Relaxed structures: Cmcm Fe3Al2Si4(010) on P21/c MoO2(010)

3 cells of Fe3Al2Si4(010) on 4 of MoO2(010), with [001] along [102]; the film is strained by +2.0% and −2.3% in the plane and −0.1% along its normal. The learned potential PET-MAD placed the film on the substrate, for up to three pairs of terminations. DFT then relaxed up to 6 Å on each side of the interface, with the rest of the substrate held and the rest of the film rigid, and the same atoms of each slab alone.

The strained slab of Cmcm Fe3Al2Si4(010) alone (24 Al, 36 Fe and 48 Si atoms), relaxed in r2SCAN+rVV10:
108
Lattice="0.1365 9.7422 0 -11.0676 0 0 0 0 25.6" pbc="T T F"
Al -9.07 2.566 6.918
Al -5.381 2.566 6.918
Al -1.692 2.566 6.918
Al -9.019 5.196 6.918
Al -5.33 5.196 6.918
Al -1.641 5.196 6.918
Fe -10.889 3.881 7.915
Fe -7.2 3.881 7.915
Fe -3.511 3.881 7.915
Fe -9.093 0.243 7.974
Fe -5.404 0.243 7.974
Fe -1.715 0.243 7.974
Fe -8.995 7.518 7.974
Fe -5.306 7.518 7.974
Fe -1.617 7.518 7.974
Si -10.926 1.56 8.236
Si -7.237 1.561 8.236
Si -3.548 1.561 8.236
Si -10.852 6.2 8.236
Si -7.163 6.2 8.236
Si -3.474 6.2 8.236
Si -10.821 8.751 8.657
Si -7.131 8.751 8.658
Si -3.443 8.751 8.658
Si -9.045 3.881 9.25
Si -5.355 3.881 9.25
Si -1.666 3.881 9.25
Si -9.082 1.322 9.947
Si -5.393 1.322 9.947
Si -1.704 1.322 9.947
Si -9.007 6.439 9.947
Si -5.317 6.439 9.947
Si -1.628 6.439 9.947
Fe -10.915 2.66 10.329
Fe -7.226 2.66 10.33
Fe -3.537 2.66 10.329
Fe -10.863 5.1 10.33
Fe -7.173 5.1 10.33
Fe -3.484 5.101 10.33
Fe -8.976 8.752 10.311
Fe -5.287 8.752 10.311
Fe -1.598 8.752 10.311
Al -10.94 0.366 11.398
Al -7.251 0.366 11.398
Al -3.562 0.366 11.398
Al -10.838 7.394 11.398
Al -7.149 7.394 11.398
Al -3.46 7.394 11.398
Si -9.044 3.88 11.605
Si -5.355 3.88 11.605
Si -1.666 3.88 11.605
Si -8.976 8.752 12.683
Si -5.287 8.752 12.683
Si -1.597 8.752 12.683
Al -10.907 2.51 12.849
Al -7.218 2.51 12.849
Al -3.529 2.51 12.849
Al -10.87 5.25 12.849
Al -7.181 5.25 12.849
Al -3.492 5.25 12.849
Fe -10.929 0.217 13.925
Fe -7.24 0.217 13.925
Fe -3.551 0.217 13.925
Fe -9.044 3.88 13.886
Fe -5.355 3.88 13.886
Fe -1.666 3.88 13.886
Fe -10.851 7.544 13.925
Fe -7.161 7.544 13.925
Fe -3.472 7.544 13.925
Si -9.076 1.554 14.298
Si -5.387 1.554 14.298
Si -1.698 1.554 14.298
Si -9.013 6.204 14.297
Si -5.324 6.204 14.297
Si -1.635 6.204 14.297
Si -8.978 8.751 15.053
Si -5.288 8.751 15.053
Si -1.599 8.751 15.053
Si -10.889 3.882 15.192
Si -7.2 3.882 15.192
Si -3.511 3.882 15.192
Si -10.929 1.323 16.002
Si -7.24 1.323 16.002
Si -3.55 1.323 16.002
Si -10.855 6.437 16.003
Si -7.165 6.437 16.003
Si -3.476 6.437 16.003
Fe -9.078 2.688 16.299
Fe -5.389 2.688 16.299
Fe -1.699 2.688 16.299
Fe -9.017 5.075 16.302
Fe -5.328 5.075 16.302
Fe -1.639 5.075 16.302
Fe -10.823 8.751 16.344
Fe -7.134 8.751 16.344
Fe -3.445 8.751 16.344
Al -9.096 0.448 17.531
Al -5.407 0.448 17.531
Al -1.718 0.448 17.531
Si -10.89 3.884 17.508
Si -7.201 3.884 17.508
Si -3.512 3.884 17.508
Al -8.997 7.307 17.536
Al -5.308 7.307 17.536
Al -1.619 7.307 17.536
Si -10.819 8.747 18.653
Si -7.13 8.747 18.653
Si -3.441 8.747 18.653
